Relaxed surfaces of Ti2CuSb3 (P-4m2)

Miller indices refer to the conventional cell with roughly a = 3.8 Å, c = 8.3 Å. A slab's termination, or an adsorbate's site, needn't be the most stable one. Unless it was free, the lattice is the bulk crystal's, which may come from another functional.

A (001) slab (2 Cu, 6 Sb and 4 Ti atoms), relaxed in RPBE:
12
Lattice="3.8424 0 0 0 3.8424 0 0 0 29.298" pbc="T T F"
Sb 0 1.921 7.476
Ti 1.921 0 8.285
Cu 0 0 10.381
Sb 1.921 1.921 10.503
Ti 0 1.921 12.67
Sb 1.921 0 13.597
Sb 0 1.921 15.701
Ti 1.921 0 16.629
Sb 1.921 1.921 18.795
Cu 0 0 18.917
Ti 0 1.921 21.013
Sb 1.921 0 21.822

A (001) slab with H added as an adsorbate (8 Cu, 1 H, 24 Sb and 16 Ti atoms), relaxed in RPBE with the first 24 atoms held:
49
Lattice="7.6848 0 0 0 7.6848 0 0 0 29.298" pbc="T T F"
Sb 0 1.921 6.226
Sb 3.842 1.921 6.226
Sb 0 5.764 6.226
Sb 3.842 5.764 6.226
Ti 1.921 0 7.035
Ti 5.764 0 7.035
Ti 1.921 3.842 7.035
Ti 5.764 3.842 7.035
Cu 0 0 9.131
Cu 3.842 0 9.131
Cu 0 3.842 9.131
Cu 3.842 3.842 9.131
Sb 1.921 1.921 9.253
Sb 5.764 1.921 9.253
Sb 1.921 5.764 9.253
Sb 5.764 5.764 9.253
Ti 0 1.921 11.42
Ti 3.842 1.921 11.42
Ti 0 5.764 11.42
Ti 3.842 5.764 11.42
Sb 1.921 0 12.347
Sb 5.764 0 12.347
Sb 1.921 3.842 12.347
Sb 5.764 3.842 12.347
Sb 3.842 1.935 14.449
Sb 0 1.952 14.435
Sb 0 5.733 14.435
Sb 3.842 5.749 14.449
Ti 1.9 0 15.334
Ti 5.784 0 15.334
Ti 1.932 3.842 15.43
Ti 5.753 3.842 15.43
Cu 0 0 17.399
Cu 3.842 0 17.555
Sb 1.923 1.906 17.564
Sb 5.762 1.906 17.564
Sb 1.923 5.779 17.564
Sb 5.762 5.779 17.564
Cu 3.842 3.842 17.848
Cu 0 3.842 17.929
H 0 0 19.069
Ti 0 1.71 19.818
Ti 3.842 1.859 19.826
Ti 3.842 5.826 19.826
Ti 0 5.975 19.818
Sb 1.864 3.842 20.441
Sb 5.821 3.842 20.441
Sb 2.015 0 21.007
Sb 5.67 0 21.007

A (001) slab with H added as an adsorbate (8 Cu, 1 H, 24 Sb and 16 Ti atoms), relaxed in RPBE with the first 24 atoms held:
49
Lattice="7.6848 0 0 0 7.6848 0 0 0 29.298" pbc="T T F"
Sb 0 1.921 6.226
Sb 3.842 1.921 6.226
Sb 0 5.764 6.226
Sb 3.842 5.764 6.226
Ti 1.921 0 7.035
Ti 5.764 0 7.035
Ti 1.921 3.842 7.035
Ti 5.764 3.842 7.035
Cu 0 0 9.131
Cu 3.842 0 9.131
Cu 0 3.842 9.131
Cu 3.842 3.842 9.131
Sb 1.921 1.921 9.253
Sb 5.764 1.921 9.253
Sb 1.921 5.764 9.253
Sb 5.764 5.764 9.253
Ti 0 1.921 11.42
Ti 3.842 1.921 11.42
Ti 0 5.764 11.42
Ti 3.842 5.764 11.42
Sb 1.921 0 12.347
Sb 5.764 0 12.347
Sb 1.921 3.842 12.347
Sb 5.764 3.842 12.347
Sb 0.005 1.934 14.442
Sb 3.838 1.934 14.442
Sb 0.005 5.751 14.442
Sb 3.838 5.751 14.442
Ti 1.921 0 15.344
Ti 5.764 0 15.348
Ti 1.921 3.842 15.425
Ti 5.764 3.842 15.384
Sb 5.764 1.921 17.525
Sb 5.764 5.764 17.525
Cu 3.858 0 17.615
Cu 7.669 0 17.615
Sb 1.921 1.882 17.571
Sb 1.921 5.803 17.571
Cu 0.008 3.842 17.763
Cu 3.834 3.842 17.763
Ti 3.856 1.89 19.769
Ti 7.671 1.89 19.769
Ti 3.856 5.795 19.769
Ti 7.671 5.795 19.769
Sb 5.764 3.842 20.44
Sb 1.921 3.842 20.503
Sb 5.764 0 20.623
Sb 1.921 0 20.863
H 1.921 0 22.591

A (001) slab (8 Cu, 24 Sb and 16 Ti atoms), relaxed in RPBE with the first 24 atoms held:
48
Lattice="7.6848 0 0 0 7.6848 0 0 0 29.298" pbc="T T F"
Sb 0 1.921 6.226
Sb 3.842 1.921 6.226
Sb 0 5.764 6.226
Sb 3.842 5.764 6.226
Ti 1.921 0 7.035
Ti 5.764 0 7.035
Ti 1.921 3.842 7.035
Ti 5.764 3.842 7.035
Cu 0 0 9.131
Cu 3.842 0 9.131
Cu 0 3.842 9.131
Cu 3.842 3.842 9.131
Sb 1.921 1.921 9.253
Sb 5.764 1.921 9.253
Sb 1.921 5.764 9.253
Sb 5.764 5.764 9.253
Ti 0 1.921 11.42
Ti 3.842 1.921 11.42
Ti 0 5.764 11.42
Ti 3.842 5.764 11.42
Sb 1.921 0 12.347
Sb 5.764 0 12.347
Sb 1.921 3.842 12.347
Sb 5.764 3.842 12.347
Sb 0 1.924 14.442
Sb 3.842 1.923 14.442
Sb 0 5.761 14.442
Sb 3.842 5.762 14.442
Ti 1.921 0 15.368
Ti 5.764 0 15.368
Ti 1.922 3.842 15.381
Ti 5.763 3.842 15.381
Sb 1.921 1.918 17.539
Sb 5.764 1.918 17.539
Sb 1.921 5.766 17.539
Sb 5.764 5.766 17.539
Cu 0 0 17.641
Cu 3.842 0 17.647
Cu 0 3.842 17.699
Cu 3.842 3.842 17.7
Ti 0 1.908 19.767
Ti 3.842 1.909 19.768
Ti 0 5.777 19.767
Ti 3.842 5.776 19.768
Sb 1.921 3.842 20.545
Sb 5.764 3.842 20.545
Sb 1.922 0 20.598
Sb 5.763 0 20.598
